Relaxed crystal structures

Cs2MgMnF6 (P63mc), relaxed in r2SCAN+U:
{"group": "P6_3mc", "cell": {"a": 6.17, "c": 10.028}, "sites": [["Cs", "2a", 0, 0, 0.01], ["Cs", "2b", "1/3", "2/3", 0.2597], ["Mg", "2b", "1/3", "2/3", 0.6212], ["Mn", "2b", "1/3", "2/3", 0.9047], ["F", "6c", 0.1913, 0.8087, 0.7539], ["F", "6c", 0.4929, 0.5071, 0.5128]]}
